Relaxed structures from a DFT study of interstitial O near the interface of amorphous HfO2 on amorphous In3GaZn2O8

They can include metastable forms and reference structures, such as a clean host or a free molecule. Learned potentials proposed many of the starting structures, and made any amorphous part.

A periodic cell (Ga10Hf40In30O161Zn20), relaxed in r2SCAN:
261
Lattice="11 0 0 0 11 0 0 0 26.6804" pbc="T T T"
O 4.357 5.737 0.316
In 1.713 9.271 0.278
O 5.059 0.034 0.508
Ga 0.831 4.107 0.725
O 3.457 8.269 0.7
O 10.46 5.431 0.84
In 9.638 1.844 0.949
Zn 5.069 1.909 1.064
O 0.313 7.818 1.157
O 7.014 5.351 1.395
Zn 6.912 7.448 1.531
O 7.427 9.673 1.464
In 9.639 9.391 1.811
O 0.582 2.65 1.909
O 1.922 5.096 1.935
In 4.854 9.531 1.947
O 0.715 10.246 1.896
In 1.879 0.997 1.994
In 3.642 6.521 2.082
O 8.781 7.419 2.134
Zn 7.226 0.444 2.252
In 8.875 5.22 2.313
O 3.569 2.205 2.389
Ga 0.712 6.471 2.418
O 9.242 0.407 2.455
O 6.421 2.318 2.477
Zn 5.949 4.177 2.47
O 9.143 3.174 2.744
O 5.325 7.641 2.771
O 3.138 10.454 2.913
Zn 3.029 3.822 3.304
O 2.097 7.372 3.267
O 4.586 5.051 3.451
O 5.794 10.743 3.512
O 10.529 5.787 3.638
In 1.567 9.288 3.699
Zn 4.268 0.906 3.797
Zn 7.729 2.462 3.947
In 10.997 3.474 4.004
O 10.327 9.153 3.958
O 7.827 5.555 4.209
O 0.709 1.332 4.27
In 9.101 7.381 4.426
In 9.957 0.208 4.483
In 5.69 6.587 4.69
O 1.87 4.013 4.786
O 8 0.702 4.902
O 7.179 8.086 4.871
In 6.63 9.957 5.307
O 3.499 1.41 5.435
O 7.025 3.105 5.647
O 9.778 3.656 5.657
O 3.782 6.959 5.703
O 1.86 9.372 5.758
Ga 8.068 4.654 5.85
In 1.548 1.148 6.246
In 2.58 5.298 6.262
O 4.733 9.769 6.303
O 6.274 5.509 6.37
O 9.762 7.744 6.37
O 10.64 0.04 6.516
Ga 3.347 8.525 6.572
Zn 0.098 9.087 6.559
Ga 4.298 0.498 6.829
In 7.639 1.451 6.904
Zn 5.486 3.616 6.878
O 7.48 10.376 7.185
O 5.602 1.613 7.412
O 3.797 4.233 7.511
O 8.731 5.242 7.495
O 0.984 5.596 7.502
In 10.558 4.011 7.695
O 2.823 0.424 7.883
O 0.84 2.282 7.914
Ga 9.107 7.004 7.887
O 9.05 2.335 8.069
Zn 6.375 6.05 8.182
O 2.973 8.159 8.344
In 10.278 0.64 8.547
O 0.246 8.93 8.498
O 7.525 7.579 8.725
O 6.317 4.058 8.82
Zn 1.403 6.865 8.973
In 7.078 9.703 9.09
O 0.777 10.175 9.074
O 10.269 6.843 9.307
Zn 5.458 1.373 9.419
Zn 2.132 1.996 9.36
In 2.891 9.936 9.491
In 4.295 4.48 9.559
O 5.034 10.437 9.612
O 7.32 1.141 9.723
O 9.123 10.007 9.737
In 7.999 3.321 9.774
O 10.019 4.15 9.832
O 5.285 6.422 9.822
O 4.006 2.464 9.898
O 2.635 5.69 10.213
Ga 10.41 8.655 10.306
O 10.426 1.21 10.524
O 2.367 0.513 10.773
Ga 9.747 5.82 10.796
O 1.169 7.931 10.766
In 7.002 7.058 10.994
In 3.76 7.217 11.056
O 1.65 2.998 11.172
O 7.956 5.219 11.181
O 6.665 9.098 11.156
In 8.566 0.53 11.285
O 9.12 7.616 11.393
O 3.551 9.17 11.541
In 10.608 3.006 11.627
Ga 5.188 10.14 11.596
Zn 0.761 0.331 11.779
O 8.483 2.655 11.809
In 3.569 1.95 11.945
O 4.037 4.104 12.09
In 2.007 4.831 12.08
O 10.758 9.691 12.129
O 10.831 5.212 12.206
O 5.451 0.909 12.255
O 5.375 6.785 12.531
In 1.304 8.338 12.805
Zn 8.037 4.182 12.922
O 8.046 10.677 13.065
O 10.852 1.469 13.15
O 2.57 6.602 13.206
In 9.113 8.782 13.152
Ga 4.969 5.125 13.26
O 2.653 1.022 13.603
O 5.2 9.852 13.661
O 6.378 4.115 13.807
O 10.692 7.487 13.918
O 1.238 3.929 13.951
Zn 5.851 8.043 13.991
O 7.699 7.697 14.111
Hf 6.363 0.428 14.219
Zn 3.376 10.37 14.337
O 9.175 4.601 14.437
Hf 10.968 5.571 14.392
Zn 9.794 0.723 14.681
Hf 1.2 2.036 14.679
O 2.229 8.78 14.682
O 4.311 5.308 15.005
O 5.211 1.94 15.109
Hf 3.13 6.99 15.342
O 8.088 0.473 15.399
O 0.488 10.953 15.399
Zn 8.289 6.69 15.579
O 10.44 2.442 15.656
O 4.885 7.985 15.68
Hf 5.81 3.909 15.777
O 1.489 5.908 15.846
O 2.468 2.375 16.234
O 5.862 10.757 16.172
O 10.002 5.944 16.282
O 3.125 10.715 16.297
O 7.478 2.821 16.399
Hf 9.258 3.858 16.447
O 6.935 5.46 16.405
Hf 1.369 9.739 16.666
Hf 4.343 1.206 16.844
O 7.652 7.945 17.059
Hf 5.825 8.937 17.199
Hf 7.799 0.929 17.323
O 2.514 7.83 17.299
O 4.645 3.429 17.358
O 10.808 8.293 17.375
O 0.151 4.11 17.608
Hf 0.65 6.422 17.66
O 9.494 10.69 17.661
Hf 2.038 3.32 17.913
O 9.259 2.087 18.244
O 8.628 4.649 18.24
O 5.949 1.282 18.308
Hf 9.052 8.814 18.334
Hf 7.08 6.027 18.364
O 5.315 7.392 18.43
O 4.507 9.907 18.529
O 7.24 10.038 18.522
O 1.305 10.666 18.48
O 3.374 1.879 18.675
O 2.201 5.191 18.719
O 0.911 2.133 19.128
Hf 10.501 0.566 19.226
Hf 3.598 8.153 19.337
Hf 5.246 3.002 19.433
Hf 10.064 3.681 19.438
O 5.987 4.826 19.376
O 10.69 5.873 19.513
O 8.359 7.196 19.5
O 1.486 7.722 19.736
O 10.024 9.489 20.001
Hf 5.928 10.713 20.038
Hf 2.52 0.665 20.081
O 6.844 2.435 20.491
Hf 1.543 5.778 20.628
O 3.636 6.6 20.647
O 4.537 1.047 20.723
O 9.839 1.94 20.707
O 2.742 9.699 20.724
O 8.748 4.504 20.765
O 5.128 9.06 20.922
O 0.656 0.181 21.007
O 0.511 3.989 21.037
O 4.291 3.69 21.127
Hf 9.313 6.358 21.146
Hf 0.718 9.076 21.184
O 7.367 10.685 21.386
O 2.317 1.919 21.709
O 0.124 6.986 21.885
Hf 7.495 3.473 21.984
Hf 0.34 2.136 22.069
O 8.045 7.626 22.096
Hf 4.43 5.498 22.184
O 6.439 5.204 22.378
O 2.29 5.627 22.518
Hf 4.163 2.155 22.641
Hf 3.939 9.141 22.578
Hf 8.217 9.539 22.668
O 1.987 8.577 22.817
O 10.232 9.403 22.803
O 4.209 0.042 23.108
O 8.879 5.393 23.113
O 6.202 2.357 23.249
O 8.909 2.609 23.276
O 4.817 7.362 23.264
O 4.062 4.068 23.607
O 0.62 0.662 23.728
O 0.459 3.236 23.803
Hf 7.279 6.601 23.806
Hf 1.407 6.871 23.786
O 7.265 8.661 24.265
O 8.629 10.921 24.271
Hf 9.751 4.177 24.513
O 3.227 1.851 24.55
Hf 7.526 1.714 24.691
Hf 10.518 10.254 24.691
O 10.969 5.906 24.843
O 3.785 9.202 24.846
O 6.148 0.19 24.924
O 5.789 5.804 24.995
O 2.831 6.304 25.041
O 0.605 8.491 25.24
Hf 4.139 0.126 25.253
Hf 1.197 1.888 25.272
O 8.066 3.531 25.483
O 8.429 6.355 25.523
Hf 3.87 4.316 25.577
Hf 4.515 7.386 25.587
Hf 7.296 9.884 26.08
O 10.846 0.57 26.201
O 10.618 3.131 26.188
O 9.299 9.114 26.246
O 5.32 3.142 26.302
O 2.175 3.522 26.27
Zn 6.762 4.687 26.3
Hf 10.125 7.099 26.251
O 2.386 0.319 26.487
O 7.935 0.977 26.645
O 6.058 8.283 26.592

A periodic cell (Ga10Hf40In30O161Zn20), relaxed in r2SCAN:
261
Lattice="11 0 0 0 11 0 0 0 26.6804" pbc="T T T"
O 4.36 5.74 0.329
In 1.738 9.252 0.262
O 5.087 0.011 0.506
Ga 0.845 4.087 0.739
O 3.487 8.263 0.725
O 10.517 5.396 0.906
In 9.639 1.834 0.959
Zn 5.106 1.878 1.077
O 0.425 7.782 1.128
O 7.007 5.296 1.439
Zn 6.921 7.39 1.405
O 7.427 9.668 1.479
O 8.866 7.346 1.561
In 9.623 9.389 1.802
O 0.603 2.613 1.911
O 0.712 10.212 1.898
In 1.894 0.949 1.971
O 1.954 5.059 1.97
In 4.885 9.512 1.953
In 3.672 6.511 2.109
Zn 7.233 0.417 2.311
In 8.895 5.273 2.334
O 3.591 2.147 2.397
Ga 0.745 6.457 2.411
O 9.244 0.406 2.492
O 6.445 2.285 2.513
Zn 5.932 4.128 2.496
O 5.406 7.609 2.729
O 9.162 3.207 2.759
O 3.141 10.406 2.925
Zn 3.028 3.781 3.244
O 2.129 7.328 3.317
O 4.59 5.03 3.494
O 5.789 10.714 3.548
O 10.509 5.923 3.659
In 1.556 9.249 3.71
Zn 4.244 0.856 3.833
O 10.3 9.081 3.89
Zn 7.777 2.449 3.969
In 0.004 3.379 3.988
O 7.901 5.64 4.228
O 0.684 1.275 4.266
In 9.948 0.111 4.534
In 5.834 6.631 4.636
In 9.289 7.375 4.712
O 1.877 3.933 4.759
O 7.331 8.145 4.794
O 8.009 0.705 4.95
In 6.646 9.952 5.337
O 3.49 1.367 5.476
O 9.768 3.627 5.633
O 3.957 7.033 5.629
O 7.034 3.127 5.661
Ga 8.079 4.678 5.845
O 1.867 9.363 5.769
In 2.711 5.367 6.008
In 1.533 1.145 6.231
O 6.346 5.559 6.36
O 4.755 9.761 6.355
O 10.662 0.037 6.529
Ga 3.363 8.511 6.538
O 0.979 6.424 6.56
O 9.72 8.137 6.587
Zn 5.484 3.642 6.848
Ga 4.258 0.462 6.898
In 7.598 1.462 6.947
Zn 0.335 9.126 6.977
O 7.428 10.399 7.229
O 5.546 1.639 7.426
O 3.816 4.364 7.421
O 8.878 5.377 7.387
In 10.486 3.913 7.671
O 1.07 5.399 7.689
O 2.737 0.348 7.906
O 0.824 2.259 7.92
Ga 9.122 7.111 7.944
O 9.033 2.319 8.111
Zn 6.329 6.113 8.167
O 2.885 8.134 8.291
In 10.296 0.559 8.561
O 6.32 4.123 8.785
O 7.514 7.577 8.773
O 0.506 9.762 8.864
Zn 1.498 6.832 9.045
In 7.006 9.708 9.112
O 10.415 7.048 9.267
Zn 5.387 1.35 9.431
Zn 2.103 1.969 9.358
In 4.276 4.513 9.495
In 2.658 9.845 9.519
O 4.955 10.419 9.615
O 7.251 1.221 9.747
O 9.043 10.045 9.737
In 7.964 3.366 9.789
O 10.002 4.251 9.795
O 5.258 6.457 9.829
O 3.96 2.502 9.869
O 2.651 5.679 10.254
Ga 10.508 8.817 10.262
O 10.424 1.218 10.513
O 2.311 0.491 10.743
O 1.319 8.036 10.73
Ga 9.794 5.923 10.768
In 7.003 7.081 11.005
In 3.769 7.219 11.138
O 1.634 2.993 11.183
O 7.993 5.276 11.177
O 6.628 9.111 11.177
In 8.53 0.58 11.265
O 9.165 7.676 11.328
In 10.59 3.053 11.59
O 3.531 9.183 11.611
Ga 5.14 10.158 11.585
O 8.483 2.707 11.791
Zn 0.761 0.41 11.851
In 3.552 1.957 11.931
O 4.036 4.089 12.124
In 2.022 4.814 12.117
O 10.801 9.718 12.082
O 5.418 0.921 12.245
O 10.86 5.261 12.173
O 5.397 6.779 12.554
In 1.348 8.38 12.802
Zn 8.05 4.242 12.917
In 9.13 8.811 13.104
O 8.066 10.711 13.054
O 10.811 1.53 13.156
O 2.589 6.62 13.196
Ga 4.978 5.118 13.277
O 2.6 1.018 13.568
O 5.208 9.877 13.681
O 6.397 4.117 13.811
O 10.713 7.531 13.88
O 1.22 3.953 13.965
Zn 5.875 8.069 13.995
O 7.725 7.709 14.069
Hf 6.359 0.449 14.228
Zn 3.379 10.398 14.339
O 9.2 4.62 14.421
Hf 10.975 5.617 14.386
Zn 9.776 0.738 14.681
Hf 1.179 2.055 14.695
O 2.244 8.797 14.688
O 4.316 5.322 15.016
O 5.201 1.956 15.104
O 8.076 0.473 15.406
Hf 3.143 7.016 15.358
O 0.48 10.963 15.383
Zn 8.29 6.734 15.574
O 10.428 2.445 15.671
O 4.904 8.001 15.681
Hf 5.817 3.923 15.784
O 1.49 5.942 15.839
O 2.46 2.4 16.23
O 5.855 10.784 16.182
O 10.005 5.98 16.265
O 3.115 10.745 16.293
O 7.483 2.835 16.393
Hf 9.259 3.889 16.438
O 6.947 5.481 16.39
Hf 1.365 9.762 16.672
Hf 4.342 1.226 16.855
O 7.652 7.973 17.05
Hf 5.822 8.962 17.209
Hf 7.797 0.948 17.332
O 2.516 7.852 17.297
O 4.649 3.435 17.356
O 10.811 8.316 17.379
O 0.149 4.136 17.595
Hf 0.656 6.444 17.667
O 9.49 10.712 17.665
Hf 2.034 3.341 17.917
O 8.634 4.676 18.222
O 5.949 1.3 18.319
O 9.249 2.107 18.255
Hf 9.052 8.835 18.339
Hf 7.083 6.047 18.356
O 5.316 7.413 18.434
O 4.499 9.929 18.53
O 7.235 10.055 18.529
O 1.298 10.695 18.477
O 3.367 1.898 18.681
O 2.198 5.21 18.723
O 0.902 2.161 19.127
Hf 10.494 0.589 19.235
Hf 5.245 3.022 19.446
Hf 10.062 3.703 19.437
O 5.987 4.84 19.353
Hf 3.604 8.172 19.362
O 10.689 5.894 19.509
O 8.356 7.216 19.494
O 1.49 7.74 19.741
O 10.02 9.509 20.003
Hf 5.916 10.726 20.046
Hf 2.511 0.689 20.094
O 6.837 2.458 20.505
Hf 1.537 5.801 20.646
O 4.528 1.061 20.732
O 9.834 1.965 20.712
O 8.726 4.523 20.736
O 3.632 6.61 20.661
O 2.73 9.723 20.735
O 5.103 9.065 20.918
O 0.647 0.203 21.01
O 0.498 4.014 21.042
O 4.286 3.71 21.135
Hf 9.306 6.369 21.145
Hf 0.713 9.093 21.197
O 7.349 10.687 21.395
O 2.307 1.943 21.719
O 0.113 6.998 21.888
Hf 7.504 3.497 21.996
Hf 0.325 2.163 22.087
O 8.041 7.632 22.095
Hf 4.411 5.511 22.21
O 6.424 5.216 22.385
O 2.273 5.652 22.538
Hf 3.921 9.145 22.591
Hf 4.16 2.166 22.65
Hf 8.22 9.546 22.67
O 1.976 8.577 22.824
O 10.236 9.415 22.802
O 4.202 0.045 23.114
O 8.872 5.384 23.086
O 6.201 2.374 23.252
O 8.913 2.626 23.28
O 4.818 7.378 23.277
O 4.049 4.071 23.621
O 0.614 0.686 23.727
O 0.45 3.266 23.819
Hf 7.274 6.602 23.807
Hf 1.365 6.879 23.83
O 7.289 8.664 24.27
O 8.631 10.937 24.258
Hf 9.737 4.221 24.547
O 3.227 1.852 24.558
Hf 7.536 1.721 24.681
Hf 10.52 10.261 24.698
O 6.147 0.202 24.917
O 10.948 5.917 24.907
O 3.761 9.208 24.859
O 5.775 5.801 25.003
O 2.817 6.312 25.055
O 0.597 8.512 25.242
Hf 4.141 0.131 25.257
Hf 1.187 1.905 25.27
O 8.057 3.525 25.493
O 8.42 6.278 25.494
Hf 3.877 4.316 25.593
Hf 4.501 7.387 25.592
Hf 7.294 9.91 26.082
O 10.86 0.577 26.208
O 10.611 3.128 26.2
O 9.303 9.165 26.222
O 5.313 3.141 26.336
O 2.184 3.517 26.283
Zn 6.766 4.688 26.314
Hf 10.045 7.124 26.355
O 2.4 0.314 26.504
O 7.943 0.977 26.641
O 6.056 8.302 26.554

A periodic cell (Ga10Hf40In30O161Zn20, charge +1, net moment 1 μB), relaxed in r2SCAN:
261
Lattice="11 0 0 0 11 0 0 0 26.6804" pbc="T T T"
In 1.742 9.237 0.243
O 4.371 5.723 0.353
O 5.104 0.005 0.497
Ga 0.836 4.083 0.71
O 3.486 8.255 0.747
O 10.515 5.396 0.91
In 9.646 1.832 0.953
Zn 5.155 1.876 1.05
O 0.425 7.783 1.137
Zn 6.93 7.381 1.388
O 6.967 5.279 1.491
O 7.425 9.665 1.49
O 8.867 7.337 1.586
In 9.621 9.394 1.797
In 1.907 0.934 1.913
O 0.63 2.622 1.914
O 1.966 5.073 1.914
In 4.904 9.511 1.942
O 0.717 10.209 1.888
In 3.677 6.524 2.117
Zn 7.236 0.43 2.292
O 3.611 2.117 2.345
In 8.885 5.262 2.322
Ga 0.743 6.44 2.391
O 9.247 0.411 2.491
O 6.425 2.31 2.537
Zn 5.881 4.146 2.588
O 5.429 7.602 2.74
O 9.168 3.206 2.763
O 3.15 10.401 2.914
Zn 2.958 3.738 3.084
O 2.12 7.286 3.351
O 5.793 10.722 3.543
O 4.506 5.033 3.61
O 10.527 5.88 3.653
In 1.566 9.235 3.679
Zn 4.236 0.858 3.822
O 10.316 9.093 3.888
Zn 7.78 2.451 3.966
In 10.997 3.406 3.99
O 7.922 5.667 4.239
O 0.667 1.316 4.288
In 9.959 0.125 4.525
In 5.934 6.707 4.632
O 1.917 3.926 4.683
In 9.343 7.374 4.686
O 7.417 8.194 4.847
O 8.019 0.718 4.949
In 6.652 9.989 5.33
O 3.494 1.391 5.469
O 9.761 3.634 5.645
O 4.036 7.129 5.579
O 7.032 3.134 5.663
In 3.068 5.311 5.687
O 1.872 9.362 5.738
Ga 8.07 4.686 5.848
In 1.53 1.192 6.227
O 6.331 5.574 6.349
O 1.04 5.949 6.386
O 4.772 9.798 6.366
O 10.655 0.056 6.539
Ga 3.379 8.561 6.513
O 9.957 7.951 6.58
Ga 4.248 0.493 6.9
In 7.595 1.459 6.938
Zn 5.5 3.628 6.881
Zn 0.367 9.208 6.984
O 7.465 10.392 7.226
O 5.552 1.643 7.44
O 3.805 4.392 7.369
O 8.845 5.356 7.416
O 0.984 5.467 7.635
In 10.406 3.855 7.698
O 2.717 0.357 7.891
O 0.822 2.296 7.917
Ga 9.152 7.091 7.954
O 9.002 2.289 8.142
Zn 6.356 6.12 8.168
O 2.82 8.153 8.231
In 10.28 0.548 8.583
O 6.311 4.132 8.783
O 7.546 7.588 8.752
O 0.506 9.772 8.88
Zn 1.52 6.901 9.102
In 7.003 9.723 9.111
O 10.458 7.009 9.273
Zn 2.08 1.986 9.372
Zn 5.373 1.355 9.453
In 4.261 4.538 9.471
In 2.671 9.859 9.522
O 4.941 10.423 9.6
O 9.043 10.045 9.744
O 7.234 1.209 9.774
O 3.947 2.527 9.847
In 7.932 3.359 9.824
O 9.985 4.238 9.803
O 5.255 6.474 9.818
O 2.635 5.699 10.233
Ga 10.507 8.83 10.285
O 10.423 1.222 10.524
O 2.308 0.505 10.739
O 1.31 8.069 10.744
Ga 9.79 5.913 10.779
In 7.004 7.085 11.008
O 1.626 3.005 11.179
O 7.986 5.276 11.182
In 3.785 7.204 11.187
O 6.619 9.111 11.158
In 8.533 0.579 11.286
O 9.173 7.678 11.312
In 10.583 3.05 11.615
O 3.532 9.184 11.584
Ga 5.137 10.161 11.588
O 8.474 2.706 11.808
Zn 0.77 0.415 11.87
In 3.548 1.971 11.927
O 4.033 4.11 12.103
In 2.014 4.82 12.118
O 10.793 9.726 12.097
O 5.404 0.927 12.236
O 10.854 5.255 12.177
O 5.418 6.773 12.562
In 1.343 8.387 12.818
Zn 8.041 4.243 12.934
In 9.129 8.806 13.112
O 8.046 10.691 13.055
O 10.802 1.53 13.166
O 2.609 6.631 13.165
Ga 4.975 5.114 13.284
O 2.588 1.018 13.556
O 5.202 9.876 13.67
O 6.384 4.102 13.812
O 10.71 7.522 13.876
O 1.218 3.954 13.962
Zn 5.882 8.075 14.006
O 7.727 7.686 14.057
Hf 6.352 0.45 14.236
Zn 3.376 10.406 14.343
O 9.195 4.612 14.429
Hf 10.966 5.611 14.399
Zn 9.779 0.74 14.706
Hf 1.179 2.056 14.705
O 2.249 8.794 14.689
O 4.309 5.324 15.017
O 5.191 1.953 15.107
O 8.071 0.478 15.405
Hf 3.147 7.022 15.374
O 0.483 10.963 15.384
Zn 8.282 6.732 15.583
O 10.432 2.448 15.679
O 4.907 8.004 15.684
Hf 5.812 3.92 15.792
O 1.485 5.949 15.836
O 2.458 2.402 16.235
O 5.85 10.779 16.178
O 9.998 5.977 16.27
O 3.111 10.744 16.292
O 7.476 2.833 16.397
O 6.941 5.478 16.396
Hf 9.252 3.885 16.451
Hf 1.36 9.761 16.681
Hf 4.337 1.224 16.861
O 7.65 7.974 17.05
Hf 5.821 8.963 17.218
Hf 7.793 0.948 17.336
O 2.519 7.853 17.298
O 4.646 3.436 17.362
O 10.81 8.314 17.38
O 0.145 4.14 17.602
Hf 0.651 6.441 17.672
O 9.488 10.712 17.666
Hf 2.029 3.341 17.925
O 8.627 4.676 18.232
O 5.945 1.297 18.319
O 9.245 2.109 18.255
Hf 9.05 8.834 18.341
Hf 7.074 6.047 18.365
O 5.311 7.412 18.437
O 4.494 9.931 18.534
O 7.233 10.055 18.532
O 1.296 10.694 18.479
O 3.364 1.897 18.684
O 2.193 5.212 18.726
O 0.896 2.159 19.132
Hf 10.489 0.589 19.239
Hf 5.242 3.018 19.447
Hf 10.057 3.705 19.445
O 5.984 4.838 19.367
Hf 3.6 8.172 19.367
O 10.682 5.897 19.515
O 8.347 7.218 19.5
O 1.485 7.74 19.743
O 10.02 9.507 20.004
Hf 2.509 0.683 20.095
Hf 5.915 10.726 20.052
O 6.834 2.448 20.504
O 4.525 1.059 20.735
O 9.827 1.965 20.717
Hf 1.532 5.802 20.65
O 3.627 6.613 20.669
O 2.725 9.718 20.742
O 8.727 4.526 20.752
O 5.101 9.061 20.92
O 0.643 0.201 21.011
O 0.5 4.012 21.043
O 4.284 3.705 21.139
Hf 9.297 6.376 21.152
Hf 0.707 9.091 21.203
O 7.344 10.688 21.404
O 2.306 1.938 21.719
O 0.108 6.998 21.895
Hf 7.493 3.491 21.993
Hf 0.326 2.162 22.079
O 8.028 7.637 22.106
Hf 4.409 5.504 22.207
O 6.421 5.213 22.394
O 2.272 5.648 22.545
Hf 4.157 2.16 22.648
Hf 3.918 9.133 22.59
Hf 8.207 9.549 22.685
O 1.971 8.572 22.832
O 10.222 9.418 22.808
O 4.202 0.032 23.114
O 8.868 5.398 23.103
O 6.193 2.374 23.256
O 8.892 2.632 23.293
O 4.818 7.37 23.291
O 4.043 4.068 23.622
O 0.607 0.68 23.724
O 0.44 3.261 23.816
Hf 7.265 6.601 23.814
Hf 1.364 6.872 23.833
O 7.279 8.664 24.287
O 8.621 10.941 24.281
Hf 9.727 4.219 24.545
O 3.222 1.841 24.551
Hf 7.52 1.736 24.694
Hf 10.512 10.263 24.699
O 6.146 0.202 24.914
O 10.943 5.913 24.915
O 3.754 9.197 24.872
O 5.772 5.794 25.02
O 2.814 6.308 25.075
Hf 4.141 0.124 25.247
O 0.584 8.505 25.245
Hf 1.186 1.903 25.253
O 8.061 3.531 25.52
O 8.407 6.287 25.519
Hf 3.885 4.31 25.591
Hf 4.499 7.378 25.595
Hf 7.285 9.914 26.087
O 10.863 0.581 26.211
O 10.611 3.127 26.199
O 9.299 9.165 26.238
O 5.331 3.123 26.3
O 2.192 3.503 26.277
Zn 6.757 4.684 26.346
Hf 10.042 7.124 26.353
O 2.402 0.295 26.493
O 6.043 8.304 26.573
O 7.924 0.983 26.669
